Relaxed structures from a DFT study of these cases:
- a 2-atom Pt cluster on Pt(111)
- a single Pt adatom on Pt(111)
- a 3-atom Pt cluster on Pt(111)
- a 4-atom Pt cluster on Pt(111)
- a 5-atom Pt cluster on Pt(111)
- a 6-atom Pt cluster on Pt(111)

They can include metastable forms and reference structures, such as a clean host or a free molecule. Learned potentials proposed many of the starting structures, and made any amorphous part.

A slab (Pt69, net moment 6.7 μB), relaxed in r2SCAN+rVV10 with the first 32 atoms held:
69
Lattice="11.1036 0 0 5.5518 9.616 0 0 0 25.3" pbc="T T F"
Pt 1.388 0.801 2
Pt 4.164 0.801 2
Pt 6.94 0.801 2
Pt 9.716 0.801 2
Pt 2.776 3.205 2
Pt 5.552 3.205 2
Pt 8.328 3.205 2
Pt 11.104 3.205 2
Pt 4.164 5.609 2
Pt 6.94 5.609 2
Pt 9.716 5.609 2
Pt 12.492 5.609 2
Pt 5.552 8.013 2
Pt 8.328 8.013 2
Pt 11.104 8.013 2
Pt 13.879 8.013 2
Pt 2.776 1.603 4.266
Pt 5.552 1.603 4.266
Pt 8.328 1.603 4.266
Pt 11.104 1.603 4.266
Pt 4.164 4.007 4.266
Pt 6.94 4.007 4.266
Pt 9.716 4.007 4.266
Pt 12.492 4.007 4.266
Pt 5.552 6.411 4.266
Pt 8.328 6.411 4.266
Pt 11.104 6.411 4.266
Pt 13.879 6.411 4.266
Pt 6.94 8.815 4.266
Pt 9.716 8.815 4.266
Pt 12.492 8.815 4.266
Pt 15.267 8.815 4.266
Pt 2.784 0.006 6.523
Pt 8.323 0 6.53
Pt 11.102 0.014 6.507
Pt 4.156 2.41 6.502
Pt 6.934 2.401 6.515
Pt 9.724 2.413 6.525
Pt 12.482 2.435 6.512
Pt 5.549 4.804 6.53
Pt 8.339 4.811 6.525
Pt 13.873 4.814 6.53
Pt 6.951 7.205 6.507
Pt 9.737 7.189 6.512
Pt 12.494 7.203 6.53
Pt 15.239 7.196 6.519
Pt 11.104 9.606 6.502
Pt 11.088 4.8 6.561
Pt 5.545 8.01 8.611
Pt 1.512 0.877 8.734
Pt 8.455 8.085 8.734
Pt 4.235 0.843 8.823
Pt 6.883 0.796 8.829
Pt 9.561 0.829 8.754
Pt 2.782 3.213 8.831
Pt 5.519 3.16 8.829
Pt 8.314 3.197 8.803
Pt 6.887 5.463 8.754
Pt 11.112 8.016 8.831
Pt 11.114 3.273 8.906
Pt 4.046 5.529 8.877
Pt 9.78 5.585 8.905
Pt 12.468 5.596 8.86
Pt 13.75 7.953 8.877
Pt 11.088 1.427 10.76
Pt 5.502 6.5 10.808
Pt 8.169 6.487 10.76
Pt 15.319 8.726 10.807
Pt 6.911 8.799 10.846

A slab (Pt69, net moment 9 μB), relaxed in r2SCAN+rVV10 with the first 32 atoms held:
69
Lattice="11.1036 0 0 5.5518 9.616 0 0 0 25.3" pbc="T T F"
Pt 1.388 0.801 2
Pt 4.164 0.801 2
Pt 6.94 0.801 2
Pt 9.716 0.801 2
Pt 2.776 3.205 2
Pt 5.552 3.205 2
Pt 8.328 3.205 2
Pt 11.104 3.205 2
Pt 4.164 5.609 2
Pt 6.94 5.609 2
Pt 9.716 5.609 2
Pt 12.492 5.609 2
Pt 5.552 8.013 2
Pt 8.328 8.013 2
Pt 11.104 8.013 2
Pt 13.879 8.013 2
Pt 2.776 1.603 4.266
Pt 5.552 1.603 4.266
Pt 8.328 1.603 4.266
Pt 11.104 1.603 4.266
Pt 4.164 4.007 4.266
Pt 6.94 4.007 4.266
Pt 9.716 4.007 4.266
Pt 12.492 4.007 4.266
Pt 5.552 6.411 4.266
Pt 8.328 6.411 4.266
Pt 11.104 6.411 4.266
Pt 13.879 6.411 4.266
Pt 6.94 8.815 4.266
Pt 9.716 8.815 4.266
Pt 12.492 8.815 4.266
Pt 15.267 8.815 4.266
Pt 1.394 2.41 6.513
Pt 4.164 2.395 6.536
Pt 6.938 2.395 6.535
Pt 9.709 2.41 6.512
Pt 2.769 4.793 6.521
Pt 5.551 4.79 6.516
Pt 8.332 4.795 6.52
Pt 11.103 4.812 6.515
Pt 6.949 7.197 6.52
Pt 9.714 7.211 6.525
Pt 12.492 7.212 6.526
Pt 15.256 7.197 6.52
Pt 5.551 9.587 6.511
Pt 8.37 9.587 6.507
Pt 13.837 9.588 6.508
Pt 5.552 0.01 6.57
Pt 1.404 0.806 8.616
Pt 9.7 0.809 8.617
Pt 5.549 3.178 8.834
Pt 8.299 3.302 8.848
Pt 11.102 3.319 8.832
Pt 4.15 5.559 8.813
Pt 6.947 5.56 8.813
Pt 9.726 5.616 8.832
Pt 12.475 5.617 8.832
Pt 5.548 7.799 8.787
Pt 11.1 7.972 8.847
Pt 4.213 0.77 8.881
Pt 6.892 0.772 8.882
Pt 2.799 3.3 8.853
Pt 8.413 7.928 8.881
Pt 13.789 7.928 8.881
Pt 2.605 1.607 10.818
Pt 8.506 1.619 10.817
Pt 6.883 8.914 10.77
Pt 15.318 8.92 10.77
Pt 11.108 1.65 10.864

A slab (Pt69), relaxed in r2SCAN+rVV10 with the first 32 atoms held:
69
Lattice="11.1036 0 0 5.5518 9.616 0 0 0 25.3" pbc="T T F"
Pt 1.388 0.801 2
Pt 4.164 0.801 2
Pt 6.94 0.801 2
Pt 9.716 0.801 2
Pt 2.776 3.205 2
Pt 5.552 3.205 2
Pt 8.328 3.205 2
Pt 11.104 3.205 2
Pt 4.164 5.609 2
Pt 6.94 5.609 2
Pt 9.716 5.609 2
Pt 12.492 5.609 2
Pt 5.552 8.013 2
Pt 8.328 8.013 2
Pt 11.104 8.013 2
Pt 13.879 8.013 2
Pt 2.776 1.603 4.266
Pt 5.552 1.603 4.266
Pt 8.328 1.603 4.266
Pt 11.104 1.603 4.266
Pt 4.164 4.007 4.266
Pt 6.94 4.007 4.266
Pt 9.716 4.007 4.266
Pt 12.492 4.007 4.266
Pt 5.552 6.411 4.266
Pt 8.328 6.411 4.266
Pt 11.104 6.411 4.266
Pt 13.879 6.411 4.266
Pt 6.94 8.815 4.266
Pt 9.716 8.815 4.266
Pt 12.492 8.815 4.266
Pt 15.267 8.815 4.266
Pt 2.798 0.027 6.546
Pt 4.175 2.409 6.542
Pt 6.944 2.424 6.522
Pt 9.743 2.434 6.496
Pt 12.501 2.424 6.538
Pt 2.784 4.812 6.521
Pt 5.564 4.799 6.523
Pt 8.322 4.84 6.51
Pt 11.112 4.816 6.531
Pt 4.189 7.208 6.515
Pt 6.935 7.239 6.539
Pt 9.717 7.223 6.525
Pt 12.494 7.207 6.528
Pt 5.586 9.597 6.498
Pt 11.075 9.598 6.51
Pt 13.875 9.605 6.498
Pt 7.009 0.852 8.634
Pt 9.796 0.872 8.61
Pt 1.428 0.842 8.832
Pt 2.813 3.23 8.842
Pt 8.341 3.339 8.794
Pt 4.206 5.607 8.812
Pt 9.726 5.633 8.826
Pt 12.51 5.598 8.837
Pt 6.961 5.671 8.828
Pt 13.931 7.866 8.765
Pt 8.328 8.034 8.827
Pt 11.026 7.962 8.844
Pt 4.137 0.83 8.885
Pt 5.545 3.327 8.886
Pt 11.2 3.295 8.904
Pt 5.631 8.02 8.948
Pt 12.511 8.86 10.733
Pt 5.815 1.569 10.79
Pt 9.689 2.269 10.766
Pt 15.162 9.116 10.793
Pt 7.954 1.129 12.164

A slab (Pt69), relaxed in RPBE with the first 32 atoms held:
69
Lattice="11.2939 0 0 5.6469 9.7808 0 0 0 25.7336" pbc="T T F"
Pt 1.412 0.815 2.034
Pt 4.235 0.815 2.034
Pt 7.059 0.815 2.034
Pt 9.883 0.815 2.034
Pt 2.824 3.26 2.034
Pt 5.647 3.26 2.034
Pt 8.471 3.26 2.034
Pt 11.294 3.26 2.034
Pt 4.235 5.705 2.034
Pt 7.059 5.705 2.034
Pt 9.883 5.705 2.034
Pt 12.706 5.705 2.034
Pt 5.647 8.15 2.034
Pt 8.471 8.15 2.034
Pt 11.294 8.15 2.034
Pt 14.117 8.15 2.034
Pt 2.824 1.631 4.339
Pt 5.647 1.631 4.339
Pt 8.471 1.631 4.339
Pt 11.294 1.631 4.339
Pt 4.235 4.076 4.339
Pt 7.059 4.076 4.339
Pt 9.883 4.076 4.339
Pt 12.706 4.076 4.339
Pt 5.647 6.521 4.339
Pt 8.471 6.521 4.339
Pt 11.294 6.521 4.339
Pt 14.117 6.521 4.339
Pt 7.059 8.966 4.339
Pt 9.883 8.966 4.339
Pt 12.706 8.966 4.339
Pt 15.529 8.966 4.339
Pt 2.826 0.002 6.636
Pt 8.479 0.004 6.641
Pt 11.297 0.015 6.622
Pt 7.06 2.447 6.614
Pt 4.226 2.456 6.599
Pt 9.893 2.452 6.638
Pt 12.692 2.473 6.625
Pt 5.654 4.897 6.64
Pt 8.481 4.897 6.638
Pt 14.119 4.907 6.632
Pt 7.073 7.332 6.622
Pt 9.899 7.31 6.625
Pt 12.72 7.33 6.632
Pt 15.517 7.33 6.634
Pt 11.298 9.769 6.599
Pt 11.276 4.881 6.664
Pt 5.646 8.15 8.772
Pt 9.726 0.849 8.926
Pt 1.543 0.896 8.9
Pt 4.31 0.859 8.937
Pt 8.452 3.25 8.938
Pt 7.009 5.554 8.926
Pt 8.606 8.225 8.9
Pt 7.002 0.808 8.952
Pt 5.612 3.216 8.952
Pt 2.831 3.283 8.951
Pt 4.132 5.634 9.028
Pt 12.685 5.694 8.982
Pt 11.317 8.146 8.951
Pt 14.004 8.098 9.029
Pt 11.3 3.324 9.062
Pt 9.939 5.68 9.062
Pt 11.288 1.45 10.967
Pt 5.603 6.614 11.014
Pt 8.31 6.605 10.967
Pt 7.027 8.948 11.043
Pt 15.589 8.882 11.014

A slab (Pt69), relaxed in PBEsol with the first 32 atoms held:
69
Lattice="11.0829 0 0 5.5415 9.5981 0 0 0 25.2529" pbc="T T F"
Pt 1.386 0.799 1.996
Pt 4.156 0.799 1.996
Pt 6.927 0.799 1.996
Pt 9.698 0.799 1.996
Pt 2.771 3.199 1.996
Pt 5.542 3.199 1.996
Pt 8.312 3.199 1.996
Pt 11.083 3.199 1.996
Pt 4.156 5.599 1.996
Pt 6.927 5.599 1.996
Pt 9.698 5.599 1.996
Pt 12.469 5.599 1.996
Pt 5.542 7.998 1.996
Pt 8.312 7.998 1.996
Pt 11.083 7.998 1.996
Pt 13.853 7.998 1.996
Pt 2.771 1.6 4.258
Pt 5.542 1.6 4.258
Pt 8.312 1.6 4.258
Pt 11.083 1.6 4.258
Pt 4.156 4 4.258
Pt 6.927 4 4.258
Pt 9.698 4 4.258
Pt 12.469 4 4.258
Pt 5.542 6.399 4.258
Pt 8.312 6.399 4.258
Pt 11.083 6.399 4.258
Pt 13.853 6.399 4.258
Pt 6.927 8.799 4.258
Pt 9.698 8.799 4.258
Pt 12.469 8.799 4.258
Pt 15.239 8.799 4.258
Pt 2.78 0.006 6.503
Pt 8.312 0 6.513
Pt 11.085 0.02 6.495
Pt 4.15 2.408 6.485
Pt 6.927 2.4 6.499
Pt 9.706 2.411 6.514
Pt 12.458 2.43 6.502
Pt 5.541 4.799 6.513
Pt 8.325 4.801 6.514
Pt 11.07 4.792 6.54
Pt 13.853 4.81 6.511
Pt 6.945 7.191 6.495
Pt 9.719 7.175 6.502
Pt 12.477 7.193 6.511
Pt 15.22 7.188 6.508
Pt 11.087 9.59 6.485
Pt 5.543 8 8.602
Pt 9.555 0.829 8.743
Pt 1.508 0.872 8.722
Pt 6.88 5.461 8.743
Pt 8.435 8.07 8.722
Pt 4.225 0.84 8.78
Pt 6.877 0.795 8.79
Pt 2.78 3.216 8.789
Pt 5.512 3.16 8.79
Pt 8.297 3.191 8.781
Pt 12.45 5.589 8.809
Pt 11.102 7.998 8.789
Pt 11.09 3.257 8.884
Pt 4.061 5.533 8.852
Pt 9.751 5.577 8.883
Pt 13.749 7.95 8.852
Pt 11.08 1.423 10.755
Pt 5.511 6.496 10.798
Pt 8.157 6.485 10.755
Pt 15.308 8.724 10.798
Pt 6.905 8.786 10.833

A slab (Pt69), relaxed in RPBE with the first 32 atoms held:
69
Lattice="11.2939 0 0 5.6469 9.7808 0 0 0 25.7336" pbc="T T F"
Pt 1.412 0.815 2.034
Pt 4.235 0.815 2.034
Pt 7.059 0.815 2.034
Pt 9.883 0.815 2.034
Pt 2.824 3.26 2.034
Pt 5.647 3.26 2.034
Pt 8.471 3.26 2.034
Pt 11.294 3.26 2.034
Pt 4.235 5.705 2.034
Pt 7.059 5.705 2.034
Pt 9.883 5.705 2.034
Pt 12.706 5.705 2.034
Pt 5.647 8.15 2.034
Pt 8.471 8.15 2.034
Pt 11.294 8.15 2.034
Pt 14.117 8.15 2.034
Pt 2.824 1.631 4.339
Pt 5.647 1.631 4.339
Pt 8.471 1.631 4.339
Pt 11.294 1.631 4.339
Pt 4.235 4.076 4.339
Pt 7.059 4.076 4.339
Pt 9.883 4.076 4.339
Pt 12.706 4.076 4.339
Pt 5.647 6.521 4.339
Pt 8.471 6.521 4.339
Pt 11.294 6.521 4.339
Pt 14.117 6.521 4.339
Pt 7.059 8.966 4.339
Pt 9.883 8.966 4.339
Pt 12.706 8.966 4.339
Pt 15.529 8.966 4.339
Pt 4.247 2.452 6.646
Pt 7.059 2.464 6.634
Pt 9.903 2.466 6.609
Pt 12.712 2.463 6.646
Pt 2.829 4.892 6.623
Pt 5.654 4.885 6.631
Pt 8.461 4.916 6.616
Pt 11.294 4.893 6.636
Pt 4.254 7.335 6.636
Pt 12.714 7.335 6.636
Pt 7.05 7.362 6.645
Pt 9.894 7.353 6.633
Pt 5.68 9.761 6.607
Pt 11.277 9.77 6.617
Pt 14.119 9.768 6.61
Pt 2.856 0.026 6.651
Pt 7.13 0.854 8.785
Pt 9.975 0.869 8.765
Pt 8.467 3.397 8.942
Pt 14.155 7.989 8.944
Pt 1.466 0.84 8.958
Pt 4.224 0.853 9.039
Pt 2.837 3.276 8.977
Pt 5.624 3.373 9.041
Pt 4.259 5.689 8.951
Pt 9.878 5.744 8.954
Pt 12.702 5.675 8.964
Pt 7.062 5.766 8.962
Pt 11.236 8.1 9.001
Pt 8.473 8.172 8.958
Pt 11.352 3.334 9.055
Pt 5.707 8.154 9.104
Pt 12.725 9.021 10.943
Pt 5.934 1.607 10.989
Pt 9.798 2.296 10.955
Pt 15.405 9.274 11.001
Pt 8.082 1.122 12.443

A slab (Pt69), relaxed in PBEsol with the first 32 atoms held:
69
Lattice="11.0829 0 0 5.5415 9.5981 0 0 0 25.2529" pbc="T T F"
Pt 1.386 0.799 1.996
Pt 4.156 0.799 1.996
Pt 6.927 0.799 1.996
Pt 9.698 0.799 1.996
Pt 2.771 3.199 1.996
Pt 5.542 3.199 1.996
Pt 8.312 3.199 1.996
Pt 11.083 3.199 1.996
Pt 4.156 5.599 1.996
Pt 6.927 5.599 1.996
Pt 9.698 5.599 1.996
Pt 12.469 5.599 1.996
Pt 5.542 7.998 1.996
Pt 8.312 7.998 1.996
Pt 11.083 7.998 1.996
Pt 13.853 7.998 1.996
Pt 2.771 1.6 4.258
Pt 5.542 1.6 4.258
Pt 8.312 1.6 4.258
Pt 11.083 1.6 4.258
Pt 4.156 4 4.258
Pt 6.927 4 4.258
Pt 9.698 4 4.258
Pt 12.469 4 4.258
Pt 5.542 6.399 4.258
Pt 8.312 6.399 4.258
Pt 11.083 6.399 4.258
Pt 13.853 6.399 4.258
Pt 6.927 8.799 4.258
Pt 9.698 8.799 4.258
Pt 12.469 8.799 4.258
Pt 15.239 8.799 4.258
Pt 2.794 0.022 6.528
Pt 4.165 2.403 6.525
Pt 6.925 2.42 6.508
Pt 9.717 2.427 6.484
Pt 12.474 2.414 6.522
Pt 2.775 4.799 6.504
Pt 5.545 4.794 6.508
Pt 8.304 4.824 6.494
Pt 11.086 4.803 6.514
Pt 4.176 7.194 6.509
Pt 6.92 7.218 6.522
Pt 9.702 7.21 6.51
Pt 12.469 7.195 6.511
Pt 5.577 9.577 6.481
Pt 11.059 9.584 6.497
Pt 13.855 9.582 6.479
Pt 6.992 0.83 8.617
Pt 9.769 0.844 8.59
Pt 1.42 0.822 8.795
Pt 2.786 3.212 8.805
Pt 8.3 3.313 8.776
Pt 4.177 5.584 8.784
Pt 6.929 5.646 8.792
Pt 9.693 5.621 8.784
Pt 12.468 5.58 8.796
Pt 11.014 7.949 8.827
Pt 13.892 7.852 8.76
Pt 8.306 8.012 8.789
Pt 4.135 0.822 8.865
Pt 5.518 3.298 8.859
Pt 11.15 3.271 8.868
Pt 5.596 7.997 8.92
Pt 9.651 2.248 10.738
Pt 12.488 8.839 10.731
Pt 5.821 1.576 10.773
Pt 15.117 9.1 10.787
Pt 7.938 1.113 12.164

A slab (Pt70), relaxed in r2SCAN+rVV10 with the first 32 atoms held:
70
Lattice="11.1036 0 0 5.5518 9.616 0 0 0 25.3" pbc="T T F"
Pt 1.388 0.801 2
Pt 4.164 0.801 2
Pt 6.94 0.801 2
Pt 9.716 0.801 2
Pt 2.776 3.205 2
Pt 5.552 3.205 2
Pt 8.328 3.205 2
Pt 11.104 3.205 2
Pt 4.164 5.609 2
Pt 6.94 5.609 2
Pt 9.716 5.609 2
Pt 12.492 5.609 2
Pt 5.552 8.013 2
Pt 8.328 8.013 2
Pt 11.104 8.013 2
Pt 13.879 8.013 2
Pt 2.776 1.603 4.266
Pt 5.552 1.603 4.266
Pt 8.328 1.603 4.266
Pt 11.104 1.603 4.266
Pt 4.164 4.007 4.266
Pt 6.94 4.007 4.266
Pt 9.716 4.007 4.266
Pt 12.492 4.007 4.266
Pt 5.552 6.411 4.266
Pt 8.328 6.411 4.266
Pt 11.104 6.411 4.266
Pt 13.879 6.411 4.266
Pt 6.94 8.815 4.266
Pt 9.716 8.815 4.266
Pt 12.492 8.815 4.266
Pt 15.267 8.815 4.266
Pt 4.162 2.425 6.502
Pt 6.949 2.41 6.528
Pt 9.714 2.394 6.51
Pt 12.479 2.409 6.529
Pt 5.534 4.834 6.521
Pt 8.318 4.812 6.51
Pt 11.109 4.812 6.51
Pt 13.892 4.833 6.522
Pt 6.909 7.213 6.521
Pt 9.713 7.199 6.529
Pt 12.519 7.212 6.523
Pt 5.536 9.59 6.52
Pt 8.309 9.606 6.502
Pt 11.12 9.605 6.502
Pt 13.892 9.589 6.522
Pt 15.265 7.212 6.601
Pt 4.161 0.8 8.619
Pt 1.262 0.87 8.747
Pt 7.058 0.871 8.745
Pt 2.648 3.273 8.746
Pt 5.67 3.274 8.745
Pt 8.322 7.871 8.748
Pt 11.097 7.869 8.746
Pt 9.711 0.807 8.833
Pt 8.387 3.24 8.842
Pt 11.032 3.24 8.842
Pt 9.709 5.531 8.842
Pt 6.942 5.603 8.833
Pt 12.477 5.602 8.835
Pt 4.158 5.66 8.934
Pt 5.501 7.984 8.932
Pt 13.921 7.983 8.937
Pt 4.159 3.798 10.804
Pt 7.109 8.917 10.807
Pt 12.306 8.915 10.803
Pt 2.798 1.585 10.854
Pt 5.521 1.585 10.853
Pt 9.708 8.843 10.855

A slab (Pt70, net moment 10.5 μB), relaxed in r2SCAN+rVV10 with the first 32 atoms held:
70
Lattice="11.1036 0 0 5.5518 9.616 0 0 0 25.3" pbc="T T F"
Pt 1.388 0.801 2
Pt 4.164 0.801 2
Pt 6.94 0.801 2
Pt 9.716 0.801 2
Pt 2.776 3.205 2
Pt 5.552 3.205 2
Pt 8.328 3.205 2
Pt 11.104 3.205 2
Pt 4.164 5.609 2
Pt 6.94 5.609 2
Pt 9.716 5.609 2
Pt 12.492 5.609 2
Pt 5.552 8.013 2
Pt 8.328 8.013 2
Pt 11.104 8.013 2
Pt 13.879 8.013 2
Pt 2.776 1.603 4.266
Pt 5.552 1.603 4.266
Pt 8.328 1.603 4.266
Pt 11.104 1.603 4.266
Pt 4.164 4.007 4.266
Pt 6.94 4.007 4.266
Pt 9.716 4.007 4.266
Pt 12.492 4.007 4.266
Pt 5.552 6.411 4.266
Pt 8.328 6.411 4.266
Pt 11.104 6.411 4.266
Pt 13.879 6.411 4.266
Pt 6.94 8.815 4.266
Pt 9.716 8.815 4.266
Pt 12.492 8.815 4.266
Pt 15.267 8.815 4.266
Pt 4.208 2.392 6.499
Pt 9.667 2.392 6.498
Pt 12.489 2.403 6.492
Pt 5.556 4.811 6.545
Pt 8.317 4.811 6.544
Pt 11.088 4.853 6.499
Pt 13.89 4.853 6.499
Pt 6.937 7.203 6.545
Pt 12.489 7.22 6.522
Pt 8.358 9.58 6.499
Pt 11.108 9.611 6.522
Pt 13.871 9.612 6.523
Pt 16.62 9.581 6.498
Pt 6.938 2.421 6.567
Pt 4.177 7.203 6.567
Pt 9.696 7.202 6.567
Pt 1.383 0.76 8.612
Pt 2.805 3.223 8.611
Pt 11.065 3.222 8.612
Pt 4.258 0.74 8.85
Pt 6.933 0.771 8.845
Pt 11.118 8.023 8.845
Pt 13.849 8.024 8.845
Pt 9.609 0.741 8.85
Pt 5.605 3.187 8.888
Pt 8.262 3.187 8.888
Pt 6.931 5.605 8.852
Pt 4.174 5.666 8.888
Pt 9.69 5.664 8.887
Pt 12.484 5.723 8.85
Pt 5.503 7.967 8.889
Pt 8.361 7.965 8.889
Pt 2.756 1.608 10.824
Pt 11.111 1.608 10.825
Pt 12.485 3.988 10.825
Pt 3.974 3.898 10.852
Pt 9.891 3.898 10.854
Pt 6.933 9.022 10.856

A slab (Pt70), relaxed in r2SCAN+rVV10 with the first 32 atoms held:
70
Lattice="11.1036 0 0 5.5518 9.616 0 0 0 25.3" pbc="T T F"
Pt 1.388 0.801 2
Pt 4.164 0.801 2
Pt 6.94 0.801 2
Pt 9.716 0.801 2
Pt 2.776 3.205 2
Pt 5.552 3.205 2
Pt 8.328 3.205 2
Pt 11.104 3.205 2
Pt 4.164 5.609 2
Pt 6.94 5.609 2
Pt 9.716 5.609 2
Pt 12.492 5.609 2
Pt 5.552 8.013 2
Pt 8.328 8.013 2
Pt 11.104 8.013 2
Pt 13.879 8.013 2
Pt 2.776 1.603 4.266
Pt 5.552 1.603 4.266
Pt 8.328 1.603 4.266
Pt 11.104 1.603 4.266
Pt 4.164 4.007 4.266
Pt 6.94 4.007 4.266
Pt 9.716 4.007 4.266
Pt 12.492 4.007 4.266
Pt 5.552 6.411 4.266
Pt 8.328 6.411 4.266
Pt 11.104 6.411 4.266
Pt 13.879 6.411 4.266
Pt 6.94 8.815 4.266
Pt 9.716 8.815 4.266
Pt 12.492 8.815 4.266
Pt 15.267 8.815 4.266
Pt 8.319 0.044 6.497
Pt 4.161 2.382 6.529
Pt 6.941 2.386 6.545
Pt 9.699 2.385 6.545
Pt 12.476 2.381 6.531
Pt 2.767 4.749 6.468
Pt 5.614 4.783 6.486
Pt 11.024 4.781 6.489
Pt 4.174 7.217 6.502
Pt 6.934 7.194 6.547
Pt 9.7 7.192 6.545
Pt 12.463 7.216 6.501
Pt 5.547 9.602 6.544
Pt 8.318 9.598 6.527
Pt 11.091 9.601 6.542
Pt 8.319 4.83 6.613
Pt 4.149 5.493 8.588
Pt 12.487 5.492 8.59
Pt 13.865 7.978 8.611
Pt 1.388 0.781 8.843
Pt 4.154 0.78 8.839
Pt 5.548 3.176 8.834
Pt 11.091 3.174 8.842
Pt 5.679 8.041 8.847
Pt 8.317 7.98 8.839
Pt 10.954 8.03 8.841
Pt 6.92 0.886 8.88
Pt 9.718 0.885 8.88
Pt 2.766 3.034 8.894
Pt 8.321 3.222 8.859
Pt 6.946 5.558 9.007
Pt 9.684 5.556 9.011
Pt 13.868 4.816 10.756
Pt 5.082 6.309 10.825
Pt 11.548 6.301 10.828
Pt 12.572 8.739 10.778
Pt 15.148 8.734 10.775
Pt 13.86 6.937 12.119

A slab (Pt70), relaxed in r2SCAN+rVV10 with the first 32 atoms held:
70
Lattice="11.1036 0 0 5.5518 9.616 0 0 0 25.3" pbc="T T F"
Pt 1.388 0.801 2
Pt 4.164 0.801 2
Pt 6.94 0.801 2
Pt 9.716 0.801 2
Pt 2.776 3.205 2
Pt 5.552 3.205 2
Pt 8.328 3.205 2
Pt 11.104 3.205 2
Pt 4.164 5.609 2
Pt 6.94 5.609 2
Pt 9.716 5.609 2
Pt 12.492 5.609 2
Pt 5.552 8.013 2
Pt 8.328 8.013 2
Pt 11.104 8.013 2
Pt 13.879 8.013 2
Pt 2.776 1.603 4.266
Pt 5.552 1.603 4.266
Pt 8.328 1.603 4.266
Pt 11.104 1.603 4.266
Pt 4.164 4.007 4.266
Pt 6.94 4.007 4.266
Pt 9.716 4.007 4.266
Pt 12.492 4.007 4.266
Pt 5.552 6.411 4.266
Pt 8.328 6.411 4.266
Pt 11.104 6.411 4.266
Pt 13.879 6.411 4.266
Pt 6.94 8.815 4.266
Pt 9.716 8.815 4.266
Pt 12.492 8.815 4.266
Pt 15.267 8.815 4.266
Pt 2.8 0.033 6.545
Pt 8.324 0.015 6.478
Pt 4.169 2.425 6.548
Pt 6.941 2.463 6.5
Pt 9.752 2.462 6.486
Pt 2.787 4.826 6.549
Pt 8.326 4.835 6.525
Pt 4.211 7.193 6.502
Pt 6.94 7.236 6.544
Pt 9.704 7.218 6.517
Pt 12.47 7.192 6.507
Pt 5.594 9.608 6.487
Pt 11.075 9.614 6.503
Pt 1.405 2.433 6.551
Pt 5.548 4.811 6.565
Pt 11.132 4.814 6.572
Pt 7.006 0.884 8.627
Pt 9.832 0.876 8.6
Pt 13.923 8.032 8.605
Pt 1.444 0.854 8.842
Pt 8.372 3.324 8.837
Pt 9.72 5.645 8.833
Pt 6.982 5.666 8.842
Pt 8.327 8.047 8.831
Pt 11.009 7.985 8.804
Pt 4.139 0.843 8.889
Pt 2.809 3.248 8.856
Pt 5.572 3.287 8.899
Pt 4.247 5.604 8.879
Pt 12.488 5.608 8.912
Pt 5.648 8.045 8.942
Pt 11.178 3.283 8.955
Pt 5.825 1.483 10.823
Pt 9.703 2.14 10.818
Pt 14.023 6.709 10.847
Pt 12.447 8.769 10.765
Pt 15.155 9.085 10.841
Pt 7.928 1.067 12.22

A slab (Pt70), relaxed in RPBE with the first 32 atoms held:
70
Lattice="11.2939 0 0 5.6469 9.7808 0 0 0 25.7336" pbc="T T F"
Pt 1.412 0.815 2.034
Pt 4.235 0.815 2.034
Pt 7.059 0.815 2.034
Pt 9.883 0.815 2.034
Pt 2.824 3.26 2.034
Pt 5.647 3.26 2.034
Pt 8.471 3.26 2.034
Pt 11.294 3.26 2.034
Pt 4.235 5.705 2.034
Pt 7.059 5.705 2.034
Pt 9.883 5.705 2.034
Pt 12.706 5.705 2.034
Pt 5.647 8.15 2.034
Pt 8.471 8.15 2.034
Pt 11.294 8.15 2.034
Pt 14.117 8.15 2.034
Pt 2.824 1.631 4.339
Pt 5.647 1.631 4.339
Pt 8.471 1.631 4.339
Pt 11.294 1.631 4.339
Pt 4.235 4.076 4.339
Pt 7.059 4.076 4.339
Pt 9.883 4.076 4.339
Pt 12.706 4.076 4.339
Pt 5.647 6.521 4.339
Pt 8.471 6.521 4.339
Pt 11.294 6.521 4.339
Pt 14.117 6.521 4.339
Pt 7.059 8.966 4.339
Pt 9.883 8.966 4.339
Pt 12.706 8.966 4.339
Pt 15.529 8.966 4.339
Pt 1.413 2.445 6.641
Pt 7.059 2.447 6.636
Pt 9.883 2.433 6.597
Pt 4.236 2.462 6.618
Pt 2.843 4.911 6.632
Pt 5.628 4.911 6.631
Pt 8.461 4.898 6.598
Pt 11.307 4.899 6.598
Pt 7.033 7.344 6.632
Pt 9.88 7.337 6.639
Pt 12.734 7.344 6.633
Pt 5.641 9.756 6.633
Pt 8.458 9.774 6.619
Pt 11.309 9.774 6.617
Pt 14.126 9.754 6.632
Pt 4.238 7.337 6.72
Pt 4.239 0.816 8.777
Pt 1.289 0.886 8.919
Pt 7.184 0.892 8.908
Pt 2.7 3.332 8.914
Pt 5.774 3.332 8.913
Pt 8.541 3.301 8.947
Pt 11.229 3.303 8.946
Pt 9.885 5.631 8.949
Pt 7.064 5.703 8.948
Pt 8.47 8.009 8.919
Pt 11.292 8.007 8.909
Pt 9.883 0.821 8.951
Pt 12.706 5.707 8.954
Pt 4.239 5.756 9.094
Pt 5.611 8.129 9.095
Pt 14.167 8.127 9.095
Pt 4.237 3.863 11.012
Pt 7.247 9.074 11.022
Pt 12.523 9.074 11.006
Pt 2.859 1.613 11.053
Pt 5.618 1.613 11.055
Pt 9.885 9.005 11.054
